Relaxed structures: amorphous SiO2/HfO2 with an oxide layer of 50% Tc and 50% Ti

Each slab has the added oxide between SiO2 below and HfO2 above. Learned potentials melted, quenched and relaxed it. DFT then relaxed only its middle, for up to 12 steps.

A slab (Hf24O118Si24Tc4Ti4), relaxed in r2SCAN:
174
Lattice="10.5 0 0 0 10.5 0 0 0 31" pbc="T T F"
O 8.124 0.929 5.363
O 7.974 6.078 5.507
O 0.269 1.223 5.635
O 9.106 3.44 5.564
O 7.489 8.835 5.58
O 5.513 0.102 5.676
Si 9.298 1.867 6.001
Si 7.098 10.354 6.025
O 2.879 0.58 6.175
O 4.642 2.486 6.268
Si 8.251 4.642 6.286
O 5.643 7.14 6.3
Si 7.268 7.373 6.261
O 1.047 9.253 6.44
O 6.774 4.021 6.486
O 4.247 4.987 6.522
Si 1.318 0.357 6.556
Si 4.408 0.924 6.56
O 2.831 7.26 6.619
Si 4.265 6.544 6.943
Si 5.257 3.793 6.954
Si 1.547 7.996 7.346
O 7.22 0.104 7.637
O 9.171 1.807 7.621
O 0.276 7.023 7.629
O 9.016 5.047 7.675
O 8.074 7.434 7.694
O 4.71 0.629 8.15
O 1.049 0.831 8.093
Si 9.333 6.546 8.249
O 5.75 8.758 8.453
O 5.366 3.629 8.567
O 4.401 6.579 8.565
Si 6.03 10.327 8.691
Si 10.263 1.562 8.774
O 2.059 8.61 8.754
O 2.837 3.448 9.127
O 0.182 3.061 9.22
Si 5.133 7.686 9.464
Si 4.32 3.542 9.775
O 9.376 6.628 9.87
O 9.746 0.655 10.016
Si 1.49 3.498 10.027
O 6.406 0.083 10.236
Si 2.545 8.776 10.272
O 6.269 7.053 10.396
O 4.131 8.529 10.407
O 1.36 5.003 10.56
O 4.543 2.257 10.736
O 4.442 4.843 10.742
O 2.227 10.263 10.796
O 1.916 7.584 11.134
O 1.626 2.421 11.218
O 9.749 8.79 11.296
Si 9.435 7.192 11.404
Si 9.652 10.403 11.465
Si 1.58 6.12 11.7
Si 1.848 0.948 11.842
Si 6.636 10.402 11.845
Si 6.483 7.276 11.985
O 8.207 0.217 12.132
O 8.05 6.929 12.221
Si 4.508 2.03 12.348
Si 4.345 5.063 12.347
O 0.075 6.401 12.279
O 6.279 8.871 12.329
O 0.382 0.469 12.404
O 5.75 1.015 12.648
O 2.817 5.607 12.652
O 5.46 6.22 12.741
O 3.144 1.223 12.801
O 4.583 3.557 12.998
O 8.753 3.054 14.119
O 2.78 8.003 14.451
O 0.321 8.91 14.866
O 1.002 6.102 15.011
O 0.644 2.311 15.172
O 8.976 0.562 15.32
Tc 9.484 2.226 15.378
Tc 1.474 7.641 15.429
O 4.838 8.35 16.177
O 7.861 8.614 16.157
Ti 9.543 9.238 16.296
O 6.268 5.785 16.701
Ti 6.405 7.628 16.734
O 9.042 3.026 16.921
O 10.306 7.634 16.931
O 2.32 7.632 17.086
O 6.101 2.596 17.325
O 2.603 10.413 17.307
Ti 3.788 9.11 17.475
O 10.269 10.321 17.536
O 5.351 10.498 17.608
O 3.692 4.108 17.671
O 0.614 4.934 17.802
Hf 5.663 4.566 18.068
O 7.956 0.928 18.324
Tc 6.305 1.207 18.39
O 1.135 2.461 18.492
O 6.315 7.882 18.461
Ti 2.207 4.062 18.61
Hf 0.697 6.931 18.584
Hf 1.245 0.502 18.665
Hf 9.459 4.034 18.701
O 7.448 4.37 19.218
O 3.893 8.857 19.265
O 9.211 8.536 19.435
O 2.173 5.87 19.512
O 9.7 5.904 19.596
O 1.242 8.736 19.635
O 5.069 5.503 19.723
O 5.727 2.056 19.829
O 6.463 10.137 20.032
O 10.294 0.383 20.32
O 2.675 0.598 20.318
O 2.933 3.575 20.325
Hf 5.668 8.314 20.294
O 9.984 3.416 20.507
Tc 9.95 9.02 20.876
Hf 2.847 9.176 21.1
Hf 6.528 5.189 21.18
O 6.905 7.066 21.179
Hf 3.19 5.504 21.302
O 3.787 7.394 21.294
Hf 10.013 5.357 21.547
O 10.301 7.42 21.518
Hf 6.2 0.882 21.644
Hf 2.943 2.08 21.652
Hf 9.885 1.732 21.788
O 7.936 1.784 21.812
O 8.639 9.544 21.903
O 4.761 9.683 21.928
O 4.805 4.626 22.091
O 8.261 4.597 22.077
O 1.342 4.881 22.06
O 1.104 9.476 22.055
O 4.771 2.003 22.261
O 1.176 2.15 22.417
O 2.975 0.503 23.693
O 6.475 0.503 23.695
O 9.976 0.496 23.696
O 9.979 5.746 23.7
O 2.976 5.754 23.698
O 6.475 5.755 23.7
O 2.977 3.228 23.893
O 6.479 3.229 23.888
O 9.978 3.22 23.89
O 2.977 8.477 23.895
O 6.475 8.477 23.893
O 9.976 8.47 23.881
Hf 1.226 4.341 24.183
Hf 4.728 4.346 24.178
Hf 8.23 4.343 24.182
Hf 1.225 9.59 24.174
Hf 4.726 9.593 24.18
Hf 8.227 9.592 24.176
Hf 2.975 1.755 25.279
Hf 6.476 1.759 25.277
Hf 9.976 1.752 25.281
Hf 2.975 7.005 25.284
Hf 6.476 7.009 25.284
Hf 9.976 7.007 25.279
O 1.225 0.46 25.646
O 4.723 0.465 25.65
O 8.225 0.462 25.648
O 1.224 2.902 25.711
O 4.729 2.905 25.703
O 8.226 2.904 25.708
O 1.229 5.713 25.654
O 4.724 5.714 25.652
O 8.226 5.715 25.653
O 1.221 8.155 25.706
O 4.726 8.156 25.712
O 8.23 8.157 25.704

A slab (Hf24O118Si24Tc4Ti4), relaxed in r2SCAN:
174
Lattice="10.5 0 0 0 10.5 0 0 0 31" pbc="T T F"
O 4.651 5.591 5.424
O 7.371 4.934 5.452
O 6.246 7.569 5.639
O 1.428 1.684 5.699
O 9.384 2.866 5.694
O 2.756 3.813 5.66
Si 6.162 5.963 5.941
O 9.777 0.232 5.964
O 4.251 1.66 6.126
Si 3.29 5.213 6.243
Si 10.389 1.69 6.268
Si 2.782 2.344 6.348
O 6.855 2.518 6.304
Si 8.045 3.649 6.28
O 2.093 6.323 6.255
O 6.211 10.37 6.265
O 8.3 8.687 6.412
O 0.492 8.458 6.602
Si 6.706 8.83 6.585
Si 5.757 1.38 6.739
Si 9.676 9.382 6.847
Si 1.117 7.121 7.294
O 6.214 5.723 7.547
O 8.59 4.231 7.72
O 3.717 4.89 7.773
O 10.267 6.33 7.78
O 10.495 1.789 7.899
O 2.528 2.356 7.967
O 6.161 8.542 8.082
O 5.701 1.542 8.352
O 9.468 9.701 8.418
Si 9.78 4.975 8.546
O 0.676 4.146 8.584
Si 5.046 5.304 8.578
O 2.06 7.514 8.565
Si 1.121 2.605 8.741
O 5.606 4.033 9.407
O 4.698 6.649 9.389
Si 5.479 8.069 9.449
Si 5.88 2.461 9.697
O 4.535 9.333 9.803
Si 9.764 9.63 9.976
O 9.288 5.257 10.086
Si 1.64 7.779 10.123
O 0.774 9.146 10.178
O 1.098 2.215 10.274
O 7.349 2.241 10.397
O 9.414 0.591 10.581
O 0.963 6.451 10.699
O 6.426 7.818 10.723
O 8.841 8.532 10.709
O 4.865 2.048 10.867
O 2.812 8.096 11.178
Si 3.733 9.414 11.194
O 2.978 0.349 11.282
Si 8.042 1.092 11.302
Si 10.265 5.607 11.363
O 7.051 10.318 11.408
Si 7.45 8.739 11.535
Si 1.141 2.805 11.772
Si 3.707 1.683 11.893
O 0.349 4.194 11.942
O 2.721 2.953 12.089
O 4.684 9.306 12.515
O 9.687 6.471 12.616
O 8.54 1.489 12.821
O 0.616 1.655 12.774
O 7.631 8.271 13.063
O 9.851 9.677 13.183
Si 9.914 0.758 13.355
O 4.213 1.236 13.371
Ti 9.282 7.864 13.754
Si 4.145 10.161 13.792
O 2.602 9.595 13.991
O 8.764 4.538 14.828
O 0.366 8.053 14.886
O 10.263 0.946 15.022
O 3.107 6.646 15.217
Ti 2.049 8.339 15.174
O 4.904 9.925 15.158
O 5.461 5.138 15.405
O 8.451 7.116 15.364
O 3.08 3.943 15.898
Tc 3.946 5.354 16.057
O 2.369 1.176 16.177
Tc 8.92 5.537 16.159
O 0.059 5.843 16.383
Tc 0.716 1.38 16.483
O 5.747 1.415 16.568
O 8.461 1.704 16.654
O 2.484 9.058 16.76
O 0.548 2.989 16.87
Hf 4.193 10.078 16.998
O 8.738 4.223 17.417
O 5.261 8.57 17.493
Tc 7.099 1.501 17.598
O 7.499 6.22 17.731
O 4.134 5.708 17.799
O 0.33 0.385 17.86
O 7.241 0.004 18.468
O 4.242 0.778 18.608
Hf 5.997 7.232 18.649
O 6.903 2.816 18.715
Hf 8.033 4.756 19.224
O 9.801 3.795 19.823
O 5.951 5.288 19.809
Hf 3.636 5.344 19.945
Hf 0.476 0.223 20.045
O 9.135 1.233 19.967
O 2.139 1.382 19.992
O 1.923 6.411 20.002
O 4.436 7.368 20.049
O 7.076 8.187 19.969
O 9.218 6.173 20.089
O 2.072 4.069 20.23
Ti 4.337 1.206 20.364
O 1.589 9.211 20.5
Ti 0.421 5.128 20.638
O 9.486 9.259 20.631
Hf 7.695 10.336 20.623
O 4.556 3.219 20.712
O 5.58 10.397 20.756
O 7.622 3.836 21.216
Hf 9.174 2.578 21.516
Hf 8.821 7.58 21.521
Hf 2.273 7.781 21.494
Hf 2.027 2.562 21.599
Hf 5.859 4.474 21.742
Hf 5.578 8.306 21.651
O 0.397 1.254 21.923
O 4.017 5.698 21.94
O 7.646 1.244 22.039
O 0.346 3.911 22.05
O 0.323 6.679 21.996
O 3.566 1.218 22.066
O 7.069 6.343 22.064
O 3.8 8.785 22.192
O 7.427 9.037 22.208
O 2.107 2.398 23.689
O 5.602 2.396 23.683
O 9.111 2.399 23.681
O 2.108 7.646 23.686
O 5.605 7.647 23.686
O 9.109 7.65 23.683
O 2.106 5.124 23.879
O 5.603 5.125 23.875
O 9.105 5.127 23.876
O 2.108 10.373 23.877
O 5.604 10.375 23.881
O 9.108 10.379 23.877
Hf 0.359 0.995 24.17
Hf 3.855 0.993 24.174
Hf 7.356 0.993 24.168
Hf 0.355 6.244 24.169
Hf 3.854 6.245 24.17
Hf 7.354 6.244 24.169
Hf 2.105 3.66 25.271
Hf 5.604 3.659 25.264
Hf 9.105 3.658 25.264
Hf 2.106 8.909 25.268
Hf 5.605 8.908 25.269
Hf 9.107 8.911 25.265
O 0.356 2.369 25.641
O 3.857 2.37 25.643
O 7.356 2.369 25.634
O 0.356 7.621 25.637
O 3.855 7.619 25.641
O 7.357 7.62 25.637
O 0.353 4.81 25.694
O 3.855 4.811 25.697
O 7.353 4.809 25.69
O 0.356 10.062 25.695
O 3.854 10.06 25.701
O 7.356 10.06 25.694

A slab (Hf24O118Si24Tc4Ti4), relaxed in r2SCAN:
174
Lattice="10.5 0 0 0 10.5 0 0 0 31" pbc="T T F"
O 0.847 8.879 5.337
O 0.932 1.259 5.552
O 0.265 6.257 5.663
O 2.784 7.264 5.679
Si 1.23 7.497 6.107
Si 0.783 10.255 6.188
O 1.045 3.868 6.257
O 8.918 4.305 6.326
O 5.348 8.243 6.289
O 4.71 5.647 6.417
Si 4.135 7.156 6.536
Si 10.377 4.962 6.57
Si 1.398 2.364 6.681
O 9.794 10.191 6.784
O 8.168 1.87 6.907
O 2.973 2.084 6.983
O 4.761 0.127 7.073
O 6.418 3.913 7.104
O 2.071 10.156 7.206
Si 7.937 3.423 7.28
O 7.31 9.97 7.289
Si 5.804 9.42 7.357
Si 8.584 0.428 7.531
Si 3.33 0.616 7.612
Si 5.347 4.935 7.732
O 1.03 7.616 7.736
O 0.608 2.029 8.062
O 10.328 5.417 8.132
O 3.703 7.353 8.094
O 4.253 4.157 8.641
O 5.888 6.121 8.754
O 8.192 3.64 8.854
Si 0.256 6.779 8.901
O 5.713 8.797 8.861
O 9.165 0.664 9.053
O 3.46 0.611 9.22
Si 4.938 7.411 9.151
Si 10.457 1.587 9.469
O 9.502 7.457 9.758
O 1.334 6.389 10.085
Si 4.231 3.571 10.152
O 10.089 2.919 10.335
O 1.068 0.806 10.356
O 5.529 2.612 10.435
Si 8.546 3.42 10.401
Si 2.644 1.183 10.466
O 2.835 2.796 10.46
O 4.44 7.506 10.646
O 7.741 4.682 11.049
O 4.615 4.655 11.311
Si 9.216 7.806 11.357
O 7.909 2.324 11.464
O 8.486 9.273 11.512
O 3.304 0.445 11.717
Ti 6.255 3.79 11.704
Si 1.298 6.425 11.718
O 0.184 7.592 12.066
O 8.203 6.85 12.233
Si 4.211 7.351 12.219
O 5.999 10.49 12.208
O 0.852 4.985 12.306
O 2.739 6.716 12.41
Si 7.478 9.909 12.658
Si 4.446 10.355 12.697
O 5.569 6.659 12.825
O 4.135 8.796 12.946
Si 7.048 7.106 13.338
Ti 8.199 2.385 13.367
O 6.615 3.28 13.431
O 8.275 0.556 13.457
O 9.697 3.408 13.528
O 1.717 2.754 13.639
Si 0.689 4.063 13.632
O 7.131 8.683 13.676
O 4.03 0.673 14.048
Ti 2.455 1.396 14.574
O 7.257 6.227 14.727
O 0.948 4.953 14.957
O 1.189 10.474 15.041
O 4.496 6.123 15.374
O 8.315 2.293 15.541
O 0.049 7.974 15.627
O 5.956 0.51 15.76
O 5.967 4.002 15.922
Tc 5.983 5.667 15.975
O 6.04 8.294 16.082
O 2.755 1.976 16.179
Tc 0.235 9.53 16.205
O 9.215 10.199 16.346
Ti 1.675 5.646 16.55
Tc 5.648 9.76 16.821
O 2.503 7.231 16.916
O 8.405 4.623 16.998
Tc 8.552 2.956 17.103
O 2.899 4.412 17.066
O 3.988 9.665 17.368
Si 3.159 2.875 17.498
O 10.154 2.557 17.642
O 6.098 6.099 17.642
O 0.471 5.652 17.848
O 0.94 9.495 17.832
O 4.684 2.56 17.861
O 7.38 2.292 18.2
O 6.676 9.978 18.225
O 2.166 2.425 18.688
Hf 2.994 8.005 18.678
O 4.804 7.823 19.357
O 9.736 0.842 19.628
Hf 5.653 2.822 19.572
O 4.502 4.554 19.593
O 9.653 4.237 19.686
O 6.976 4.42 19.705
Hf 0.507 2.618 19.787
Hf 0.47 5.904 19.832
O 7.226 7.794 19.791
O 10.217 7.908 19.824
O 5.04 0.795 19.856
O 2.373 6.55 19.914
Hf 5.975 6.136 20.031
O 2.538 9.518 19.966
Hf 0.551 9.847 20.025
Hf 5.881 9.422 20.127
O 1.489 4.227 20.663
O 1.494 1.093 20.865
O 7.23 2.392 21.092
Hf 3.468 0.716 21.168
Hf 8.368 4.269 21.218
Hf 3.37 4.638 21.187
Hf 8.634 7.801 21.225
Hf 8.553 0.944 21.312
O 7.46 9.748 21.293
O 4.244 2.704 21.43
O 7.42 6.085 21.519
O 9.9 6.074 21.641
O 9.81 2.609 21.692
O 4.726 6.049 21.673
O 9.969 9.64 21.713
O 4.639 9.652 21.72
O 3.433 0.874 23.348
O 8.68 0.873 23.344
O 3.428 4.366 23.35
O 8.679 7.863 23.349
O 8.677 4.366 23.351
O 3.431 7.865 23.351
O 0.705 0.869 23.544
O 5.957 0.868 23.54
O 5.954 4.367 23.547
O 0.705 7.865 23.547
O 5.955 7.866 23.544
O 0.703 4.368 23.553
Hf 4.839 2.617 23.832
Hf 10.09 2.617 23.837
Hf 4.84 6.115 23.834
Hf 10.09 6.117 23.84
Hf 4.843 9.618 23.833
Hf 10.093 9.617 23.831
Hf 2.177 0.868 24.931
Hf 7.427 0.868 24.928
Hf 2.176 4.366 24.936
Hf 7.425 4.366 24.934
Hf 2.176 7.865 24.935
Hf 7.425 7.865 24.932
O 3.468 2.617 25.306
O 8.719 2.616 25.308
O 3.467 6.116 25.305
O 8.717 6.117 25.31
O 3.47 9.619 25.303
O 8.719 9.62 25.298
O 1.028 2.615 25.363
O 6.278 2.616 25.357
O 1.027 6.119 25.367
O 6.277 6.117 25.36
O 1.03 9.618 25.358
O 6.28 9.619 25.357
